Relaxed structures from a DFT study of Zr on Cu's site in Cu (Fm-3m)

They can include metastable forms and reference structures, such as a clean host or a free molecule. Learned potentials proposed many of the starting structures, and made any amorphous part.

A periodic cell (Cu215Zr), relaxed in r2SCAN:
216
Lattice="0 10.7276 10.7276 10.7276 0 10.7276 10.7276 10.7276 0" pbc="T T T"
Zr 0 0 0
Cu 1.862 1.862 0
Cu 3.608 3.608 0
Cu 5.364 5.364 0
Cu 7.12 7.12 0
Cu 8.865 8.865 0
Cu 3.597 1.803 1.803
Cu 1.803 3.597 1.803
Cu 5.37 3.579 1.792
Cu 3.579 5.37 1.792
Cu 7.148 5.357 1.792
Cu 5.357 7.148 1.792
Cu 8.925 7.13 1.803
Cu 7.13 8.925 1.803
Cu 1.862 0 1.862
Cu 0 1.862 1.862
Cu 10.728 8.865 1.862
Cu 8.865 10.728 1.862
Cu 3.608 0 3.608
Cu 1.803 1.803 3.597
Cu 5.37 1.792 3.579
Cu 0 3.608 3.608
Cu 3.584 3.584 3.584
Cu 7.152 3.576 3.576
Cu 1.792 5.37 3.579
Cu 5.364 5.364 3.579
Cu 8.936 5.357 3.579
Cu 7.144 7.144 3.584
Cu 10.728 7.12 3.608
Cu 3.576 7.152 3.576
Cu 5.357 8.936 3.579
Cu 8.925 8.925 3.597
Cu 7.12 10.728 3.608
Cu 10.728 10.728 3.559
Cu 5.364 0 5.364
Cu 3.579 1.792 5.37
Cu 7.148 1.792 5.357
Cu 1.792 3.579 5.37
Cu 5.364 3.579 5.364
Cu 8.936 3.579 5.357
Cu 0 5.364 5.364
Cu 3.579 5.364 5.364
Cu 7.149 5.364 5.364
Cu 10.728 5.364 5.364
Cu 1.792 7.148 5.357
Cu 5.364 7.149 5.364
Cu 8.936 7.148 5.37
Cu 12.519 7.148 5.37
Cu 3.579 8.936 5.357
Cu 7.148 8.936 5.37
Cu 10.728 8.941 5.362
Cu 14.307 8.936 5.37
Cu 5.364 10.728 5.364
Cu 8.941 10.728 5.362
Cu 12.514 10.728 5.362
Cu 7.148 12.519 5.37
Cu 10.728 12.514 5.362
Cu 8.936 14.307 5.37
Cu 7.12 0 7.12
Cu 5.357 1.792 7.148
Cu 8.925 1.803 7.13
Cu 7.144 3.584 7.144
Cu 10.728 3.608 7.12
Cu 1.792 5.357 7.148
Cu 5.364 5.364 7.149
Cu 8.936 5.37 7.148
Cu 12.519 5.37 7.148
Cu 0 7.12 7.12
Cu 3.584 7.144 7.144
Cu 1.803 8.925 7.13
Cu 5.37 8.936 7.148
Cu 16.085 8.936 7.148
Cu 3.608 10.728 7.12
Cu 10.728 10.728 7.149
Cu 5.37 12.519 7.148
Cu 8.936 16.085 7.148
Cu 3.576 3.576 7.152
Cu 7.152 7.152 7.152
Cu 10.728 7.153 7.153
Cu 14.303 7.152 7.152
Cu 8.941 8.941 7.153
Cu 12.514 8.941 7.153
Cu 7.153 10.728 7.153
Cu 14.302 10.728 7.153
Cu 8.941 12.514 7.153
Cu 12.514 12.514 7.153
Cu 7.152 14.303 7.152
Cu 10.728 14.302 7.153
Cu 8.865 0 8.865
Cu 7.13 1.803 8.925
Cu 10.728 1.862 8.865
Cu 5.357 3.579 8.936
Cu 8.925 3.597 8.925
Cu 3.579 5.357 8.936
Cu 7.148 5.37 8.936
Cu 10.728 5.362 8.941
Cu 14.307 5.37 8.936
Cu 1.803 7.13 8.925
Cu 5.37 7.148 8.936
Cu 16.085 7.148 8.936
Cu 8.941 7.153 8.941
Cu 12.514 7.153 8.941
Cu 0 8.865 8.865
Cu 3.597 8.925 8.925
Cu 7.153 8.941 8.941
Cu 10.728 8.94 8.94
Cu 14.302 8.941 8.941
Cu 1.862 10.728 8.865
Cu 5.362 10.728 8.941
Cu 8.94 10.728 8.94
Cu 12.515 10.728 8.94
Cu 16.093 10.728 8.941
Cu 7.153 12.514 8.941
Cu 10.728 12.515 8.94
Cu 14.302 12.514 8.941
Cu 5.37 14.307 8.936
Cu 8.941 14.302 8.941
Cu 12.514 14.302 8.941
Cu 7.148 16.085 8.936
Cu 10.728 16.093 8.941
Cu 8.865 1.862 10.728
Cu 7.12 3.608 10.728
Cu 10.728 3.559 10.728
Cu 5.364 5.364 10.728
Cu 8.941 5.362 10.728
Cu 12.514 5.362 10.728
Cu 3.608 7.12 10.728
Cu 10.728 7.149 10.728
Cu 7.153 7.153 10.728
Cu 14.302 7.153 10.728
Cu 1.862 8.865 10.728
Cu 5.362 8.941 10.728
Cu 8.94 8.94 10.728
Cu 12.515 8.94 10.728
Cu 16.093 8.941 10.728
Cu 3.559 10.728 10.728
Cu 7.149 10.728 10.728
Cu 10.728 10.728 10.728
Cu 14.306 10.728 10.728
Cu 17.896 10.728 10.728
Cu 5.362 12.514 10.728
Cu 8.94 12.515 10.728
Cu 12.515 12.515 10.728
Cu 16.093 12.514 10.728
Cu 7.153 14.302 10.728
Cu 10.728 14.306 10.728
Cu 14.302 14.302 10.728
Cu 8.941 16.093 10.728
Cu 12.514 16.093 10.728
Cu 10.728 17.896 10.728
Cu 7.148 5.37 12.519
Cu 10.728 5.362 12.514
Cu 5.37 7.148 12.519
Cu 8.941 7.153 12.514
Cu 12.514 7.153 12.514
Cu 7.153 8.941 12.514
Cu 10.728 8.94 12.515
Cu 14.302 8.941 12.514
Cu 5.362 10.728 12.514
Cu 8.94 10.728 12.515
Cu 12.515 10.728 12.515
Cu 16.093 10.728 12.514
Cu 7.153 12.514 12.514
Cu 10.728 12.515 12.515
Cu 14.302 12.514 12.514
Cu 17.858 12.53 12.53
Cu 8.941 14.302 12.514
Cu 12.514 14.302 12.514
Cu 16.085 14.307 12.519
Cu 19.652 14.325 12.53
Cu 10.728 16.093 12.514
Cu 14.307 16.085 12.519
Cu 12.53 17.858 12.53
Cu 14.325 19.652 12.53
Cu 8.936 5.37 14.307
Cu 7.152 7.152 14.303
Cu 10.728 7.153 14.302
Cu 5.37 8.936 14.307
Cu 8.941 8.941 14.302
Cu 12.514 8.941 14.302
Cu 7.153 10.728 14.302
Cu 10.728 10.728 14.306
Cu 14.302 10.728 14.302
Cu 8.941 12.514 14.302
Cu 12.514 12.514 14.302
Cu 16.085 12.519 14.307
Cu 19.652 12.53 14.325
Cu 10.728 14.302 14.302
Cu 14.303 14.303 14.303
Cu 17.872 14.311 14.311
Cu 12.519 16.085 14.307
Cu 16.091 16.091 14.306
Cu 14.311 17.872 14.311
Cu 12.53 19.652 14.325
Cu 8.936 7.148 16.085
Cu 7.148 8.936 16.085
Cu 10.728 8.941 16.093
Cu 8.941 10.728 16.093
Cu 12.514 10.728 16.093
Cu 10.728 12.514 16.093
Cu 14.307 12.519 16.085
Cu 12.519 14.307 16.085
Cu 16.091 14.306 16.091
Cu 14.306 16.091 16.091
Cu 17.876 16.091 16.091
Cu 16.091 17.876 16.091
Cu 10.728 10.728 17.896
Cu 12.53 12.53 17.858
Cu 14.311 14.311 17.872
Cu 16.091 16.091 17.876
Cu 17.872 17.872 17.872
Cu 19.652 19.652 17.858
Cu 14.325 12.53 19.652
Cu 12.53 14.325 19.652
Cu 19.652 17.858 19.652
Cu 17.858 19.652 19.652
